Relaxed structures: Fm-3m NaF(100) on R-3m RbPrSe2(10-14)

12 cells of NaF(100) on 3 of RbPrSe2(10-14), with [011] along [20-2-1]; the film is strained by +2.1% and −2.5% in the plane and +0.3% along its normal. The learned potential PET-MAD placed the film on the substrate, for up to three pairs of terminations. DFT then relaxed up to 6 Å on each side of the interface, with the rest of the substrate held and the rest of the film rigid, and the same atoms of each slab alone.

The interface (96 F, 96 Na, 18 Pr, 18 Rb and 36 Se atoms), relaxed in r2SCAN+rVV10:
264
Lattice="0 9.3979 0 -13.1334 0 0 0 0 50.4" pbc="T T F"
Se -13.13 1.775 7.531
Se -8.753 1.775 7.531
Se -4.375 1.775 7.531
Rb -10.939 8.479 7.596
Rb -6.561 8.479 7.596
Rb -2.183 8.479 7.596
Pr -10.945 3.685 7.913
Pr -6.567 3.685 7.913
Pr -2.189 3.685 7.913
Se -8.755 5.785 7.923
Se -4.378 5.785 7.923
Se 0 5.785 7.923
Se -10.945 3.831 10.824
Se -6.567 3.831 10.824
Se -2.189 3.831 10.824
Rb -13.132 1.173 10.926
Rb -8.754 1.173 10.926
Rb -4.377 1.173 10.926
Pr -8.757 5.929 10.916
Pr -4.379 5.929 10.916
Pr -0.002 5.929 10.916
Se -10.949 7.962 11.112
Se -6.571 7.962 11.112
Se -2.193 7.962 11.112
Se -8.756 5.931 13.971
Se -4.378 5.931 13.971
Se 0 5.931 13.971
Rb -10.944 3.28 14.163
Rb -6.567 3.28 14.163
Rb -2.189 3.28 14.163
Pr -10.944 7.979 14.163
Pr -6.567 7.979 14.163
Pr -2.189 7.979 14.163
Se -8.756 0.629 14.356
Se -4.378 0.629 14.356
Se 0 0.629 14.356
Se -10.944 7.97 17.167
Se -6.567 7.97 17.167
Se -2.189 7.97 17.167
Pr -8.756 0.62 17.359
Pr -4.378 0.62 17.359
Pr 0 0.62 17.359
Rb -8.756 5.319 17.359
Rb -4.378 5.319 17.359
Rb 0 5.319 17.359
Se -10.944 2.668 17.552
Se -6.567 2.668 17.552
Se -2.189 2.668 17.552
Se -8.748 0.623 20.368
Se -4.363 0.628 20.389
Se 0 0.629 20.388
Rb -10.935 7.38 20.49
Rb -6.558 7.381 20.487
Pr -10.933 2.662 20.552
Pr -6.561 2.661 20.551
Pr -2.181 2.672 20.604
Rb -2.179 7.377 20.597
Se -13.12 4.714 20.748
Se -8.746 4.711 20.656
Se -4.372 4.714 20.738
Se -10.892 2.739 23.547
Se -6.588 2.742 23.544
Pr -8.739 4.868 23.599
Se -2.176 2.776 23.673
Pr -13.052 4.836 23.709
Pr -4.425 4.842 23.698
Rb -13.098 0.107 23.819
Rb -8.739 0.108 23.813
Rb -4.393 0.11 23.832
Se -10.901 6.851 23.767
Se -6.579 6.853 23.762
Se -2.172 6.759 24.005
F -8.717 4.646 26.113
F -5.104 4.647 26.145
F -12.305 4.647 26.153
Na -10.431 2.978 26.457
Na -6.971 2.977 26.453
Na -10.439 6.31 26.57
Na -6.964 6.311 26.567
F -8.699 1.44 26.677
Na -3.643 2.996 26.723
F -12.052 1.453 26.818
F -5.333 1.451 26.795
Na -0.601 2.995 26.752
Na -3.627 6.302 26.793
Na -0.619 6.304 26.81
F -8.699 7.802 26.818
Na -10.394 9.299 26.843
Na -6.999 9.298 26.83
F -2.122 4.624 26.948
F -5.324 7.803 26.936
F -2.123 1.424 26.974
F -12.063 7.803 26.956
Na -3.723 9.319 27.028
Na -0.523 9.322 27.041
F -2.122 7.86 27.128
F -10.34 3.118 28.906
F -7.046 3.119 28.897
Na -8.692 1.527 28.988
Na -8.694 4.641 28.975
F -10.341 6.161 28.977
F -7.045 6.161 28.97
Na -11.964 1.518 29.096
Na -5.419 1.519 29.082
F -3.793 3.081 29.096
F -0.458 3.081 29.105
Na -11.997 4.642 29.072
Na -5.387 4.641 29.064
Na -2.127 4.638 29.138
F -3.787 6.19 29.146
Na -8.693 7.759 29.056
Na -5.41 7.768 29.145
F -10.323 9.35 29.121
F -7.059 9.35 29.111
Na -2.127 1.518 29.191
F -0.465 6.189 29.154
Na -11.975 7.768 29.159
F -3.786 9.356 29.247
Na -2.127 7.77 29.267
F -0.466 9.357 29.255
F -8.689 4.641 31.332
F -11.949 1.53 31.404
F -8.689 1.536 31.353
F -5.432 1.53 31.399
F -2.125 1.526 31.444
Na -10.324 3.084 31.358
Na -7.056 3.084 31.357
Na -3.776 3.08 31.399
Na -0.473 3.081 31.402
F -11.952 4.641 31.382
F -5.427 4.64 31.378
F -2.124 4.639 31.417
Na -10.324 6.204 31.37
Na -7.056 6.203 31.368
Na -3.776 6.202 31.419
Na -0.472 6.203 31.422
F -11.951 7.767 31.425
F -8.689 7.762 31.374
F -5.429 7.766 31.419
Na -10.318 9.351 31.393
Na -7.061 9.35 31.39
F -2.125 7.77 31.473
Na -3.782 9.351 31.451
Na -0.468 9.352 31.455
Na -11.973 1.516 33.695
Na -8.689 1.516 33.695
Na -5.406 1.516 33.695
Na -2.122 1.516 33.695
F -10.331 3.082 33.695
F -7.047 3.082 33.695
F -3.764 3.082 33.695
F -0.481 3.082 33.695
Na -11.973 4.648 33.695
Na -8.689 4.648 33.695
Na -5.406 4.648 33.695
Na -2.122 4.648 33.695
F -10.331 6.214 33.695
F -7.047 6.214 33.695
F -3.764 6.214 33.695
F -0.481 6.214 33.695
Na -11.973 7.781 33.695
Na -8.689 7.781 33.695
Na -5.406 7.781 33.695
Na -2.122 7.781 33.695
F -10.331 9.347 33.695
F -7.047 9.347 33.695
F -3.764 9.347 33.695
F -0.481 9.347 33.695
F -11.973 1.516 35.975
F -8.689 1.516 35.975
F -5.406 1.516 35.975
F -2.122 1.516 35.975
Na -10.331 3.082 35.975
Na -7.047 3.082 35.975
Na -3.764 3.082 35.975
Na -0.481 3.082 35.975
F -11.973 4.648 35.975
F -8.689 4.648 35.975
F -5.406 4.648 35.975
F -2.122 4.648 35.975
Na -10.331 6.214 35.975
Na -7.047 6.214 35.975
Na -3.764 6.214 35.975
Na -0.481 6.214 35.975
F -11.973 7.781 35.975
F -8.689 7.781 35.975
F -5.406 7.781 35.975
F -2.122 7.781 35.975
Na -10.331 9.347 35.975
Na -7.047 9.347 35.975
Na -3.764 9.347 35.975
Na -0.481 9.347 35.975
Na -11.973 1.516 38.254
Na -8.689 1.516 38.254
Na -5.406 1.516 38.254
Na -2.122 1.516 38.254
F -10.331 3.082 38.254
F -7.047 3.082 38.254
F -3.764 3.082 38.254
F -0.481 3.082 38.254
Na -11.973 4.648 38.254
Na -8.689 4.648 38.254
Na -5.406 4.648 38.254
Na -2.122 4.648 38.254
F -10.331 6.214 38.254
F -7.047 6.214 38.254
F -3.764 6.214 38.254
F -0.481 6.214 38.254
Na -11.973 7.781 38.254
Na -8.689 7.781 38.254
Na -5.406 7.781 38.254
Na -2.122 7.781 38.254
F -10.331 9.347 38.254
F -7.047 9.347 38.254
F -3.764 9.347 38.254
F -0.481 9.347 38.254
F -11.966 1.52 40.543
F -8.682 1.52 40.543
F -5.399 1.52 40.543
F -2.115 1.52 40.543
Na -10.325 3.085 40.549
Na -7.042 3.085 40.549
Na -3.759 3.085 40.549
Na -0.475 3.085 40.549
F -11.966 4.652 40.543
F -8.682 4.652 40.543
F -5.399 4.652 40.543
F -2.115 4.652 40.543
Na -10.325 6.218 40.549
Na -7.042 6.218 40.549
Na -3.759 6.218 40.549
Na -0.475 6.218 40.549
F -11.966 7.785 40.543
F -8.682 7.785 40.543
F -5.399 7.785 40.543
F -2.115 7.785 40.543
Na -10.325 9.35 40.549
Na -7.042 9.35 40.549
Na -3.759 9.35 40.549
Na -0.475 9.35 40.549
Na -11.972 1.513 42.824
Na -8.688 1.513 42.824
Na -5.405 1.513 42.824
Na -2.122 1.513 42.824
Na -11.972 4.646 42.824
Na -8.688 4.646 42.824
Na -5.405 4.646 42.824
Na -2.122 4.646 42.824
Na -11.972 7.778 42.824
Na -8.688 7.778 42.824
Na -5.405 7.778 42.824
Na -2.122 7.778 42.824
F -10.328 3.08 42.861
F -7.045 3.08 42.861
F -3.762 3.08 42.861
F -0.478 3.08 42.861
F -10.328 6.213 42.861
F -7.045 6.213 42.861
F -3.762 6.213 42.861
F -0.478 6.213 42.861
F -10.328 9.345 42.861
F -7.045 9.345 42.861
F -3.762 9.345 42.861
F -0.478 9.345 42.861

The strained slab of Fm-3m NaF(100) alone (96 F and 96 Na atoms), relaxed in r2SCAN+rVV10:
192
Lattice="0 9.3979 0 -13.1334 0 0 0 0 30.24" pbc="T T F"
F -11.964 1.524 7.104
F -8.681 1.524 7.104
F -5.397 1.524 7.104
F -2.114 1.524 7.105
Na -10.323 3.09 7.122
Na -7.039 3.09 7.12
Na -3.757 3.09 7.121
Na -0.472 3.089 7.121
F -11.964 4.657 7.106
F -8.681 4.656 7.104
F -5.398 4.657 7.104
F -2.114 4.657 7.105
Na -10.324 6.222 7.122
Na -7.04 6.223 7.12
Na -3.756 6.224 7.121
Na -0.472 6.223 7.121
F -11.964 7.79 7.105
F -8.681 7.789 7.105
F -5.397 7.789 7.104
F -2.114 7.789 7.105
Na -10.322 9.355 7.121
Na -7.04 9.355 7.121
Na -3.756 9.355 7.12
Na -0.473 9.356 7.122
Na -11.965 1.525 9.401
Na -8.682 1.526 9.402
Na -5.399 1.525 9.402
Na -2.116 1.525 9.402
F -10.323 3.092 9.406
F -7.04 3.092 9.405
F -3.757 3.092 9.406
F -0.473 3.092 9.406
Na -11.966 4.658 9.406
Na -8.682 4.659 9.401
Na -5.399 4.658 9.402
Na -2.115 4.658 9.401
F -10.324 6.224 9.406
F -7.04 6.225 9.406
F -3.757 6.225 9.406
F -0.474 6.225 9.407
Na -11.966 7.79 9.4
Na -8.682 7.79 9.403
Na -5.4 7.792 9.401
Na -2.116 7.791 9.403
F -10.323 9.357 9.406
F -7.04 9.357 9.406
F -3.757 9.357 9.405
F -0.473 9.357 9.406
F -11.966 1.528 11.696
F -8.683 1.527 11.696
F -5.399 1.527 11.696
F -2.116 1.527 11.696
Na -10.324 3.093 11.697
Na -7.043 3.093 11.696
Na -3.758 3.093 11.697
Na -0.476 3.094 11.697
F -11.966 4.66 11.697
F -8.683 4.66 11.696
F -5.399 4.66 11.697
F -2.116 4.66 11.696
Na -10.326 6.226 11.696
Na -7.042 6.226 11.697
Na -3.759 6.227 11.697
Na -0.476 6.226 11.697
F -11.966 7.793 11.696
F -8.683 7.793 11.696
F -5.399 7.793 11.696
F -2.116 7.793 11.697
Na -10.326 9.358 11.697
Na -7.042 9.359 11.697
Na -3.759 9.358 11.697
Na -0.474 9.359 11.696
Na -11.966 1.529 13.987
Na -8.683 1.529 13.987
Na -5.399 1.529 13.987
Na -2.116 1.529 13.987
F -10.324 3.095 13.987
F -7.041 3.095 13.987
F -3.758 3.095 13.987
F -0.474 3.095 13.987
Na -11.966 4.661 13.987
Na -8.683 4.661 13.987
Na -5.399 4.661 13.987
Na -2.116 4.661 13.987
F -10.324 6.228 13.987
F -7.041 6.228 13.987
F -3.758 6.228 13.987
F -0.474 6.228 13.987
Na -11.966 7.794 13.987
Na -8.683 7.794 13.987
Na -5.399 7.794 13.987
Na -2.116 7.794 13.987
F -10.324 9.36 13.987
F -7.041 9.36 13.987
F -3.758 9.36 13.987
F -0.474 9.36 13.987
F -11.966 1.529 16.266
F -8.683 1.529 16.266
F -5.399 1.529 16.266
F -2.116 1.529 16.266
Na -10.324 3.095 16.266
Na -7.041 3.095 16.266
Na -3.758 3.095 16.266
Na -0.474 3.095 16.266
F -11.966 4.661 16.266
F -8.683 4.661 16.266
F -5.399 4.661 16.266
F -2.116 4.661 16.266
Na -10.324 6.228 16.266
Na -7.041 6.228 16.266
Na -3.758 6.228 16.266
Na -0.474 6.228 16.266
F -11.966 7.794 16.266
F -8.683 7.794 16.266
F -5.399 7.794 16.266
F -2.116 7.794 16.266
Na -10.324 9.36 16.266
Na -7.041 9.36 16.266
Na -3.758 9.36 16.266
Na -0.474 9.36 16.266
Na -11.966 1.529 18.546
Na -8.683 1.529 18.546
Na -5.399 1.529 18.546
Na -2.116 1.529 18.546
F -10.324 3.095 18.546
F -7.041 3.095 18.546
F -3.758 3.095 18.546
F -0.474 3.095 18.546
Na -11.966 4.661 18.546
Na -8.683 4.661 18.546
Na -5.399 4.661 18.546
Na -2.116 4.661 18.546
F -10.324 6.228 18.546
F -7.041 6.228 18.546
F -3.758 6.228 18.546
F -0.474 6.228 18.546
Na -11.966 7.794 18.546
Na -8.683 7.794 18.546
Na -5.399 7.794 18.546
Na -2.116 7.794 18.546
F -10.324 9.36 18.546
F -7.041 9.36 18.546
F -3.758 9.36 18.546
F -0.474 9.36 18.546
F -11.959 1.533 20.835
F -8.676 1.533 20.835
F -5.393 1.533 20.835
F -2.109 1.533 20.835
Na -10.319 3.099 20.841
Na -7.036 3.099 20.841
Na -3.752 3.099 20.841
Na -0.469 3.099 20.841
F -11.959 4.665 20.835
F -8.676 4.665 20.835
F -5.393 4.665 20.835
F -2.109 4.665 20.835
Na -10.319 6.231 20.841
Na -7.036 6.231 20.841
Na -3.752 6.231 20.841
Na -0.469 6.231 20.841
F -11.959 7.798 20.835
F -8.676 7.798 20.835
F -5.393 7.798 20.835
F -2.109 7.798 20.835
Na -10.319 9.364 20.841
Na -7.036 9.364 20.841
Na -3.752 9.364 20.841
Na -0.469 9.364 20.841
Na -11.965 1.526 23.116
Na -8.682 1.526 23.116
Na -5.399 1.526 23.116
Na -2.115 1.526 23.116
Na -11.965 4.659 23.116
Na -8.682 4.659 23.116
Na -5.399 4.659 23.116
Na -2.115 4.659 23.116
Na -11.965 7.792 23.116
Na -8.682 7.792 23.116
Na -5.399 7.792 23.116
Na -2.115 7.792 23.116
F -10.322 3.094 23.152
F -7.039 3.094 23.152
F -3.755 3.094 23.152
F -0.472 3.094 23.152
F -10.322 6.226 23.152
F -7.039 6.226 23.152
F -3.755 6.226 23.152
F -0.472 6.226 23.152
F -10.322 9.359 23.152
F -7.039 9.359 23.152
F -3.755 9.359 23.152
F -0.472 9.359 23.152
